Relaxed crystal structures

Ir5Al4Si2 (P-3m1), relaxed in r2SCAN:
{"group": "P-3m1", "cell": {"a": 4.185, "c": 10.115}, "sites": [["Ir", "1a", 0, 0, 0], ["Al", "2d", "1/3", "2/3", 0.0842], ["Ir", "2d", "1/3", "2/3", 0.8292], ["Al", "2c", 0, 0, 0.2681], ["Ir", "2d", "1/3", "2/3", 0.3419], ["Si", "2d", "1/3", "2/3", 0.5773]]}
